Relaxed structures from a DFT study of the aqueous equilibrium [Fe(C3H2O4)(H2O)4]⁺ + C3H2O4²⁻ ⇌ [Fe(C3H2O4)2(H2O)2]⁻ + 2 H2O; ligand, in any protonation state: malonate

They can include metastable forms and fragments. Learned potentials proposed many of the starting structures.

A dissolved species (6 C, 1 Fe, 8 H and 10 O atoms, charge -1, sextet), relaxed in B3LYP-D4 in a continuum of water:
25
pbc="F F F"
Fe 0.469 0.351 0.393
O -0.929 1.06 1.602
C -2.086 0.554 1.888
O -2.826 1.036 2.752
C -2.544 -0.657 1.082
C -1.524 -1.778 0.912
O -0.312 -1.447 0.594
O -1.871 -2.955 1.046
H -3.468 -1.061 1.51
H -2.768 -0.287 0.065
O 2.021 -0.226 -0.688
C 2.059 -0.568 -1.937
O 3.119 -0.792 -2.53
C 0.728 -0.732 -2.663
C -0.283 0.393 -2.473
O -0.468 0.842 -1.271
O -0.917 0.824 -3.441
H 0.258 -1.642 -2.25
H 0.905 -0.892 -3.731
O 1.733 -0.074 2.098
O 1.288 2.349 0.484
H 1.322 0.159 2.947
H 2.593 0.38 2.091
H 1.304 2.746 1.372
H 2.197 2.419 0.148

A dissolved species (6 C, 1 Fe, 10 H and 11 O atoms, charge -1, sextet), relaxed in B3LYP-D4 in a continuum of water:
28
pbc="F F F"
Fe -0.345 -0.468 0.105
O -2.029 -0.465 1.106
C -2.297 -0.973 2.271
O -3.444 -1.019 2.72
C -1.125 -1.477 3.107
C -0.095 -2.331 2.38
O 0.323 -1.91 1.223
O 0.341 -3.359 2.899
H -0.588 -0.578 3.46
H -1.5 -2.016 3.983
O 3.284 2.752 -1.257
C 2.167 2.264 -1.521
O 1.085 2.592 -0.918
C 2.064 1.232 -2.653
C 1.234 0.01 -2.311
O 1.235 -0.348 -1.064
O 0.595 -0.605 -3.179
H 3.071 0.886 -2.932
H 1.627 1.717 -3.539
O -1.143 -1.723 -1.399
O -1.109 1.2 -0.993
O 0.616 1.018 1.299
H -0.644 -1.498 -2.228
H -2.087 -1.599 -1.593
H -1.838 1.664 -0.551
H -0.343 1.857 -1.07
H 0.901 1.743 0.688
H 0.044 1.431 1.967

A dissolved species (6 C, 1 Fe, 6 H and 9 O atoms, charge -1, sextet), relaxed in B3LYP-D4 in a continuum of water:
22
pbc="F F F"
Fe 0.158 -0.172 0.747
O 1.949 -0.891 0.365
C 2.346 -1.606 -0.643
O 3.494 -2.048 -0.73
C 1.344 -1.855 -1.765
C -0.069 -2.223 -1.337
O -0.632 -1.485 -0.417
O -0.666 -3.155 -1.87
H 1.733 -2.619 -2.447
H 1.263 -0.904 -2.323
O -1.558 0.497 1.437
C -2.268 1.507 1.037
O -3.294 1.866 1.619
C -1.814 2.228 -0.228
C -0.324 2.51 -0.347
O 0.5 1.532 -0.078
O 0.081 3.608 -0.721
H -2.376 3.161 -0.346
H -2.073 1.562 -1.071
O 0.571 -0.637 2.719
H 0.136 -0.115 3.415
H 1.499 -0.76 2.985

A dissolved species (6 C, 1 Fe, 8 H and 10 O atoms, charge -1, sextet), relaxed in B3LYP-D4 in a continuum of water:
25
pbc="F F F"
Fe -0.437 0.114 0.131
O 2.465 -2.352 -1.407
C 1.351 -1.939 -1.068
O 1.2 -0.862 -0.364
C 0.102 -2.729 -1.438
C -1.09 -1.922 -1.942
O -1.412 -0.853 -1.286
O -1.731 -2.316 -2.921
H 0.359 -3.504 -2.168
H -0.233 -3.23 -0.512
O -0.056 1.745 -0.892
C 0.791 2.696 -0.644
O 0.853 3.717 -1.335
C 1.757 2.498 0.517
C 1.152 1.979 1.817
O 0.344 0.97 1.743
O 1.467 2.498 2.894
H 2.301 3.429 0.707
H 2.485 1.735 0.188
O -2.373 0.971 0.6
O -0.974 -1.448 1.536
H -2.335 1.619 1.323
H -3.047 0.323 0.867
H -1.233 -1.123 2.415
H -1.704 -2.017 1.24

A dissolved species (6 C, 1 Fe, 10 H and 11 O atoms, charge -1, sextet), relaxed in B3LYP-D4 in a continuum of water:
28
pbc="F F F"
Fe -0.044 -0.473 -0.494
O 1.284 0.182 -1.779
C 1.126 1.001 -2.774
O 2.032 1.244 -3.575
C -0.22 1.703 -2.902
C -1.456 0.823 -2.752
O -1.477 -0.022 -1.769
O -2.407 0.954 -3.528
H -0.266 2.246 -3.852
H -0.264 2.441 -2.08
O -0.494 0.113 4.567
C 0.125 -0.103 3.51
O 0.191 -1.245 2.933
C 0.841 1.075 2.821
C -0.044 1.704 1.751
O -0.138 1.09 0.611
O -0.641 2.761 1.97
H 1.767 0.717 2.352
H 1.073 1.841 3.569
O -1.522 -1.352 0.803
O 1.449 -1.328 0.698
O -0.014 -2.405 -1.471
H -1.814 -2.241 0.547
H -1.111 -1.442 1.698
H 1.067 -1.362 1.644
H 1.751 -2.222 0.472
H -0.757 -2.522 -2.087
H -0.035 -3.18 -0.884

A dissolved species (6 C, 1 Fe, 8 H and 10 O atoms, charge -1, sextet), relaxed in B3LYP-D4 in a continuum of water:
25
pbc="F F F"
Fe 0.49 -0.336 -0.387
O -1.469 -0.229 -0.579
C -2.195 0.777 -0.954
O -3.42 0.691 -1.083
C -1.492 2.107 -1.199
C -0.205 2.044 -2.014
O 0.666 1.142 -1.689
O -0.009 2.857 -2.923
H -2.19 2.814 -1.659
H -1.211 2.496 -0.204
O 0.477 -1.932 0.785
C 0.167 -2.012 2.04
O 0.32 -3.048 2.695
C -0.445 -0.779 2.695
C 0.265 0.544 2.433
O 0.637 0.8 1.218
O 0.441 1.345 3.356
H -0.539 -0.939 3.774
H -1.46 -0.673 2.272
O 0.538 -1.761 -2.011
O 2.652 -0.405 -0.466
H 1.129 -2.521 -1.878
H 0.791 -1.378 -2.867
H 3.029 -0.44 -1.362
H 3.034 -1.163 0.007

A dissolved species (6 C, 1 Fe, 10 H and 11 O atoms, charge -1, sextet), relaxed in B3LYP-D4 in a continuum of water:
28
pbc="F F F"
Fe 0.001 -0.269 0.371
O 0.888 0.258 2.013
C 0.836 -0.271 3.201
O 1.572 0.103 4.115
C -0.211 -1.349 3.446
C -0.351 -2.421 2.373
O -0.387 -2.033 1.134
O -0.463 -3.607 2.692
H -1.184 -0.827 3.492
H -0.033 -1.82 4.419
O 2.224 1.912 -3.49
C 1.178 1.35 -3.108
O 1.059 0.081 -2.972
C -0.055 2.21 -2.798
C -0.669 1.933 -1.438
O 0.14 1.483 -0.53
O -1.876 2.125 -1.221
H -0.821 2.037 -3.568
H 0.214 3.277 -2.833
O -1.947 0.394 0.882
O 1.874 -0.819 -0.495
O -0.753 -1.011 -1.476
H 1.863 -0.524 -1.439
H -2.639 -0.287 0.856
H -0.754 -1.978 -1.553
H 2.634 -0.38 -0.079
H -0.15 -0.652 -2.207
H -2.19 1.085 0.212

A dissolved species (6 C, 1 Fe, 6 H and 9 O atoms, charge -1, sextet), relaxed in B3LYP-D4 in a continuum of water:
22
pbc="F F F"
Fe 0.605 0.07 0.474
O -0.468 4.019 0.755
C -0.308 2.884 0.3
O 0.154 1.905 1.015
C -0.701 2.577 -1.142
C 0.262 1.708 -1.937
O 0.711 0.622 -1.365
O 0.57 2.004 -3.09
H -0.888 3.51 -1.683
H -1.652 2.015 -1.087
O -1.09 -0.662 1.019
C -1.588 -1.853 0.814
O -2.613 -2.229 1.381
C -0.88 -2.747 -0.192
C 0.636 -2.846 -0.054
O 1.29 -1.744 0.146
O 1.197 -3.938 -0.169
H -1.07 -2.306 -1.188
H -1.322 -3.748 -0.171
O 2.258 0.282 1.697
H 2.637 -0.512 2.111
H 2.257 0.988 2.366

A dissolved species (6 C, 1 Fe, 10 H and 11 O atoms, charge -1, sextet), relaxed in B3LYP-D4 in a continuum of water:
28
pbc="F F F"
Fe 0.74 0.346 0.159
O 2.387 -0.194 1.048
C 3.451 -0.753 0.552
O 4.487 -0.888 1.206
C 3.363 -1.289 -0.871
C 2.736 -0.362 -1.906
O 1.644 0.258 -1.579
O 3.248 -0.247 -3.023
H 4.356 -1.603 -1.21
H 2.717 -2.185 -0.825
O -1.106 0.734 -0.86
C -2.035 1.336 -0.282
O -1.816 2.37 0.474
C -3.433 0.818 -0.372
C -3.599 -0.557 0.332
O -2.599 -1.078 0.921
O -4.734 -1.067 0.266
H -3.687 0.668 -1.432
H -4.151 1.528 0.062
O 0.004 -1.693 -0.151
O 0.699 2.234 0.545
O -0.391 -0.059 1.938
H 1.183 2.513 1.339
H -1.305 -0.39 1.69
H 0.11 -1.971 -1.075
H -0.526 0.737 2.478
H -0.964 -1.7 0.02
H -0.779 2.496 0.557

A dissolved species (6 C, 1 Fe, 6 H and 9 O atoms, charge -1, sextet), relaxed in B3LYP-D4 in a continuum of water:
22
pbc="F F F"
Fe -0.052 -0.707 -0.342
O -1.35 -0.144 -1.71
C -2.317 0.716 -1.611
O -3.107 0.933 -2.532
C -2.425 1.501 -0.308
C -2.267 0.693 0.972
O -1.25 -0.124 1.047
O -3.049 0.838 1.91
H -1.596 2.233 -0.319
H -3.369 2.053 -0.282
O 1.285 0.58 -0.849
C 2.403 0.898 -0.253
O 3.245 1.608 -0.798
C 2.609 0.396 1.168
C 2.301 -1.077 1.418
O 1.215 -1.557 0.896
O 3.053 -1.755 2.122
H 1.909 0.968 1.804
H 3.629 0.623 1.495
O -0.119 -2.547 -1.284
H 0.187 -3.328 -0.793
H -0.934 -2.798 -1.751

A dissolved species (6 C, 1 Fe, 10 H and 11 O atoms, charge -1, sextet), relaxed in B3LYP-D4 in a continuum of water:
28
pbc="F F F"
Fe -0.221 -0.489 -0.466
O -1.378 1.782 4.31
C -1.271 1.056 3.328
O -2.279 0.89 2.501
C 0.031 0.332 3.006
C 0.833 1.114 1.958
O 0.666 0.812 0.715
O 1.592 2.016 2.325
H -0.186 -0.678 2.639
H 0.624 0.28 3.926
O 1.385 -0.756 -1.655
C 1.905 0.059 -2.51
O 2.877 -0.246 -3.215
C 1.312 1.46 -2.612
C -0.209 1.546 -2.643
O -0.871 0.862 -1.766
O -0.769 2.279 -3.467
H 1.73 1.978 -3.482
H 1.637 1.999 -1.704
O -1.101 -2.054 -1.744
O -1.823 -0.636 0.576
O 0.704 -2.13 0.628
H -1.469 -2.81 -1.258
H -0.441 -2.432 -2.349
H -2.608 -1.058 0.197
H -2.088 0.24 1.7
H 1.344 -2.627 0.093
H 0.075 -2.788 0.967

A dissolved species with 12 outer waters (6 C, 1 Fe, 32 H and 22 O atoms, charge -1, sextet), relaxed in B3LYP-D4 in a continuum of water:
61
pbc="F F F"
Fe 0.427 0.433 0.029
O -0.984 0.918 1.334
C -2.146 0.405 1.506
O -2.986 0.934 2.26
C -2.526 -0.842 0.727
C -1.441 -1.875 0.454
O -0.244 -1.468 0.211
O -1.754 -3.076 0.434
H -3.385 -1.331 1.201
H -2.862 -0.485 -0.264
O 1.72 -0.149 -1.347
C 1.507 -0.705 -2.487
O 2.436 -1.162 -3.176
C 0.076 -0.861 -2.974
C -0.913 0.25 -2.651
O -0.839 0.825 -1.502
O -1.782 0.54 -3.49
H -0.311 -1.768 -2.473
H 0.072 -1.058 -4.052
O 1.799 0.07 1.537
O 1.06 2.404 -0.051
H 1.747 0.753 2.267
H 2.749 0.025 1.245
H 0.757 2.979 0.704
H 2.056 2.492 -0.106
O 0.17 3.84 2.04
H -0.827 3.829 1.967
H 0.427 4.771 2.117
O 0.018 -4.767 -0.871
H 0.867 -4.339 -0.622
H -0.647 -4.195 -0.418
O -2.495 3.686 1.691
H -2.715 2.801 2.053
H -2.478 3.537 0.712
O -5.578 0.02 2.512
H -6.042 0.739 2.965
H -4.651 0.341 2.418
O -2.237 3.215 -0.995
H -1.673 2.42 -1.107
H -2.996 3.009 -1.583
O -3.983 2.069 -2.849
H -4.211 2.569 -3.647
H -3.196 1.526 -3.103
O 4.323 -0.006 0.609
H 4.371 -0.726 -0.071
H 5.055 -0.163 1.225
O 4.19 -1.976 -1.243
H 4.944 -2.488 -1.572
H 3.695 -1.658 -2.04
O -0.122 -7.321 0.113
H -0.056 -7.253 1.077
H -0.065 -6.385 -0.208
O 2.049 -3.182 0.184
H 2.787 -2.776 -0.318
H 1.338 -2.51 0.204
O 3.715 2.555 -0.175
H 4.03 2.719 -1.077
H 4.023 1.644 0.048
O 1.598 1.94 3.422
H 1.098 1.624 4.19
H 1.038 2.645 3.018

A dissolved species with 12 outer waters (6 C, 1 Fe, 32 H and 22 O atoms, charge -1, sextet), relaxed in B3LYP-D4 in a continuum of water:
61
pbc="F F F"
Fe 0.428 0.308 -0.302
O -1.105 0.772 0.864
C -2.226 0.164 1
O -3.136 0.617 1.721
C -2.443 -1.12 0.216
C -1.268 -2.089 0.237
O -0.111 -1.629 -0.104
O -1.446 -3.274 0.551
H -3.354 -1.621 0.554
H -2.585 -0.812 -0.834
O 1.906 -0.178 -1.541
C 1.849 -0.692 -2.725
O 2.874 -0.973 -3.363
C 0.484 -1.014 -3.312
C -0.635 -0.007 -3.087
O -0.711 0.577 -1.943
O -1.458 0.191 -3.995
H 0.158 -1.948 -2.82
H 0.584 -1.223 -4.383
O 1.666 0.132 1.324
O 0.933 2.34 -0.429
H 1.574 0.847 2.019
H 2.631 -0.088 1.218
H 0.6 2.924 0.306
H 1.917 2.429 -0.483
O 3.598 1.974 -0.907
H 3.264 1.097 -1.188
H 4.13 1.791 -0.118
O 2.103 -3.381 -0.153
H 2.833 -2.948 -0.651
H 1.347 -2.755 -0.179
O 4.191 -0.722 1.117
H 4.027 -1.549 1.642
H 4.898 -0.243 1.575
O -0.14 3.784 1.564
H -1.126 3.686 1.437
H 0.034 4.735 1.625
O -4.847 -1.271 2.816
H -4.274 -0.563 2.436
H -4.875 -1.085 3.766
O -2.348 2.849 -1.571
H -1.702 2.113 -1.624
H -3.041 2.557 -2.203
O 4.395 -2.167 -1.295
H 4.434 -1.541 -0.541
H 4.021 -1.65 -2.039
O 3.397 -3.062 2.232
H 2.84 -3.246 1.431
H 2.765 -2.921 2.953
O -2.77 3.412 1.079
H -2.964 2.537 1.474
H -2.696 3.218 0.111
O 1.32 2.06 3.117
H 0.799 1.742 3.87
H 0.738 2.708 2.652
O -3.839 1.506 -3.513
H -4.064 1.976 -4.329
H -2.988 1.041 -3.712
O -3.644 -3.789 2.296
H -2.907 -3.619 1.672
H -4.037 -2.905 2.469
